Relaxed structures: Fm-3m LiBr(100) on P4/nmm Bi2OS2(001)

5 cells of LiBr(100) on 5 of Bi2OS2(001), with [03-1] along [120]; the film is strained by +2.7% and +2.7% in the plane and −1.5% along its normal. The learned potential PET-MAD placed the film on the substrate, for up to three pairs of terminations. DFT then relaxed up to 6 Å on each side of the interface, with the rest of the substrate held and the rest of the film rigid, and the same atoms of each slab alone.

The interface (40 Bi, 35 Br, 35 Li, 20 O and 40 S atoms), relaxed in r2SCAN+rVV10:
170
Lattice="3.9508 7.9017 0 -7.9017 3.9508 0 0 0 57.6" pbc="T T F"
S -3.947 1.98 6.762
S 0.004 1.979 6.762
S -3.947 5.93 6.762
S 0.004 5.93 6.762
S -3.947 9.881 6.762
Bi -5.934 3.952 7.105
Bi -1.984 3.952 7.105
Bi 1.967 3.952 7.105
Bi -1.984 7.903 7.105
Bi 1.967 7.903 7.105
S -5.926 3.952 9.591
S -1.975 3.952 9.591
S 1.976 3.952 9.591
S -1.975 7.903 9.591
S 1.976 7.903 9.591
Bi -3.951 1.975 10.925
Bi 0 1.975 10.925
Bi -3.951 5.926 10.925
Bi 0 5.926 10.925
Bi -3.951 9.877 10.925
O 0 0 12.18
O -1.975 1.975 12.18
O -3.951 3.951 12.18
O 0 3.951 12.18
O -5.926 5.926 12.18
O -1.975 5.926 12.18
O 1.975 5.926 12.18
O -3.951 7.902 12.18
O 0 7.902 12.18
O -1.975 9.877 12.18
Bi -5.926 3.951 13.435
Bi -1.975 3.951 13.435
Bi 1.975 3.951 13.435
Bi -1.975 7.902 13.435
Bi 1.975 7.902 13.435
S -3.951 1.975 14.786
S 0 1.975 14.786
S -3.951 5.926 14.786
S 0 5.926 14.786
S -3.951 9.877 14.786
Bi -3.951 1.975 17.29
Bi 0 1.975 17.29
Bi -3.951 5.926 17.29
Bi 0 5.926 17.29
Bi -3.951 9.877 17.29
S -5.926 3.951 17.651
S -1.975 3.951 17.651
S 1.975 3.951 17.651
S -1.975 7.902 17.651
S 1.975 7.902 17.651
S -3.951 1.975 20.629
S 0 1.975 20.629
S -3.951 5.926 20.629
S 0 5.926 20.629
S -3.951 9.877 20.629
Bi -5.926 3.951 20.99
Bi -1.975 3.951 20.99
Bi 1.975 3.951 20.99
Bi -1.975 7.902 20.99
Bi 1.975 7.902 20.99
S -5.926 3.951 23.494
S -1.975 3.951 23.494
S 1.975 3.951 23.494
S -1.975 7.902 23.494
S 1.975 7.902 23.494
Bi -3.951 1.975 24.845
Bi 0 1.975 24.845
Bi -3.951 5.926 24.845
Bi 0 5.926 24.845
Bi -3.951 9.877 24.845
O 0 0 26.1
O -1.975 1.975 26.1
O -3.951 3.951 26.1
O 0 3.951 26.1
O -5.926 5.926 26.1
O -1.975 5.926 26.1
O 1.975 5.926 26.1
O -3.951 7.902 26.1
O 0 7.902 26.1
O -1.975 9.877 26.1
Bi -5.926 3.951 27.355
Bi -1.975 3.951 27.355
Bi 1.975 3.951 27.355
Bi -1.975 7.902 27.355
Bi 1.975 7.902 27.355
S 0.004 5.928 28.626
S -3.972 1.995 28.699
S 0.023 1.951 28.7
S -3.972 5.905 28.695
S -3.928 9.901 28.704
Bi 0.003 5.927 31.116
Bi -3.941 1.985 31.181
Bi -0.011 1.969 31.181
Bi -3.959 5.94 31.177
Bi -3.942 9.869 31.185
S -1.942 3.953 31.362
S 1.984 3.974 31.383
S -1.967 7.876 31.38
S 1.962 7.903 31.402
S -5.909 3.95 31.691
Li -5.84 3.945 34.497
Br 0.099 5.911 34.676
Br -0.623 0.496 34.773
Br -3.123 3.435 34.778
Br -5.305 6.645 34.767
Br -2.367 9.145 34.781
Li -0.511 3.191 34.967
Li -2.622 6.523 34.955
Li 0.709 8.648 34.952
Li -5.058 9.257 34.966
Li -0.603 0.397 37.437
Li -3.14 3.542 37.435
Li -5.412 6.627 37.435
Li -2.264 9.161 37.436
Br -0.272 3.178 37.486
Br -5.82 3.945 37.483
Li 0.107 5.919 37.472
Br -2.63 6.3 37.485
Br 0.494 8.654 37.484
Br -5.056 9.484 37.485
Br -0.681 0.386 40.147
Li -0.286 3.151 40.147
Br -3.052 3.546 40.147
Li -5.817 3.942 40.147
Br 0.109 5.917 40.147
Li -2.656 6.312 40.147
Br -5.422 6.707 40.147
Li 0.504 8.682 40.147
Br -2.261 9.078 40.147
Li -5.027 9.473 40.147
Li -0.681 0.386 42.828
Br -0.286 3.151 42.828
Li -3.052 3.546 42.828
Br -5.817 3.942 42.828
Li 0.109 5.917 42.828
Br -2.656 6.312 42.828
Li -5.422 6.707 42.828
Br 0.504 8.682 42.828
Li -2.261 9.078 42.828
Br -5.027 9.473 42.828
Br -0.681 0.386 45.508
Li -0.286 3.151 45.508
Br -3.052 3.546 45.508
Li -5.817 3.942 45.508
Br 0.109 5.917 45.508
Li -2.656 6.312 45.508
Br -5.422 6.707 45.508
Li 0.504 8.682 45.508
Br -2.261 9.078 45.508
Li -5.027 9.473 45.508
Br -0.287 3.148 48.148
Br -5.818 3.938 48.148
Br -2.657 6.309 48.148
Br 0.503 8.679 48.148
Br -5.028 9.47 48.148
Li -0.666 0.395 48.227
Li -3.036 3.556 48.227
Li 0.124 5.926 48.227
Li -5.407 6.716 48.227
Li -2.246 9.087 48.227
Li -0.283 3.156 50.686
Li -5.814 3.946 50.686
Li -2.654 6.316 50.686
Li 0.507 8.687 50.686
Li -5.024 9.477 50.686
Br -0.679 0.384 50.904
Br -3.05 3.545 50.904
Br 0.111 5.915 50.904
Br -5.42 6.705 50.904
Br -2.259 9.076 50.904

The strained slab of Fm-3m LiBr(100) alone (35 Br and 35 Li atoms), relaxed in r2SCAN+rVV10:
70
Lattice="3.9508 7.9017 0 -7.9017 3.9508 0 0 0 30.24" pbc="T T F"
Br -0.673 0.385 7.044
Br -3.043 3.546 7.044
Br 0.117 5.917 7.044
Br -5.414 6.707 7.044
Br -2.253 9.077 7.044
Li -0.279 3.153 7.262
Li -5.81 3.944 7.262
Li -2.649 6.314 7.262
Li 0.511 8.685 7.262
Li -5.02 9.475 7.262
Li -0.673 0.388 9.721
Li -3.043 3.549 9.721
Li 0.117 5.919 9.721
Li -5.414 6.709 9.721
Li -2.253 9.08 9.721
Br -0.278 3.152 9.8
Br -5.809 3.942 9.8
Br -2.648 6.312 9.8
Br 0.513 8.683 9.8
Br -5.019 9.473 9.8
Br -0.674 0.388 12.439
Li -0.279 3.153 12.439
Br -3.044 3.548 12.439
Li -5.81 3.943 12.439
Br 0.116 5.919 12.439
Li -2.649 6.314 12.439
Br -5.415 6.709 12.439
Li 0.511 8.684 12.439
Br -2.254 9.079 12.439
Li -5.02 9.474 12.439
Li -0.674 0.388 15.12
Br -0.279 3.153 15.12
Li -3.044 3.548 15.12
Br -5.81 3.943 15.12
Li 0.116 5.919 15.12
Br -2.649 6.314 15.12
Li -5.415 6.709 15.12
Br 0.511 8.684 15.12
Li -2.254 9.079 15.12
Br -5.02 9.474 15.12
Br -0.674 0.388 17.8
Li -0.279 3.153 17.8
Br -3.044 3.548 17.8
Li -5.81 3.943 17.8
Br 0.116 5.919 17.8
Li -2.649 6.314 17.8
Br -5.415 6.709 17.8
Li 0.511 8.684 17.8
Br -2.254 9.079 17.8
Li -5.02 9.474 17.8
Br -0.28 3.15 20.44
Br -5.811 3.94 20.44
Br -2.65 6.311 20.44
Br 0.51 8.681 20.44
Br -5.021 9.471 20.44
Li -0.658 0.397 20.519
Li -3.029 3.558 20.519
Li 0.132 5.928 20.519
Li -5.399 6.718 20.519
Li -2.239 9.089 20.519
Li -0.276 3.158 22.978
Li -5.807 3.948 22.978
Li -2.647 6.318 22.978
Li 0.514 8.689 22.978
Li -5.017 9.479 22.978
Br -0.672 0.386 23.196
Br -3.042 3.546 23.196
Br 0.118 5.917 23.196
Br -5.413 6.707 23.196
Br -2.252 9.078 23.196
